Relaxed structures from a DFT study of the gas-phase silylation ZnCl2 + Si2H6 → Zn(SiH3)Cl + SiH3Cl

They can include metastable forms and fragments. Learned potentials proposed many of the starting structures.

A free molecule (1 Cl, 3 H, 1 Si and 1 Zn atoms, singlet), relaxed in ωB97X-D3(BJ):
6
pbc="F F F"
Zn 0.385 1.278 0.616
Cl 0.959 3.119 1.481
Si -0.233 -0.756 -0.359
H -0.314 -1.831 0.666
H 0.764 -1.167 -1.384
H -1.561 -0.643 -1.02
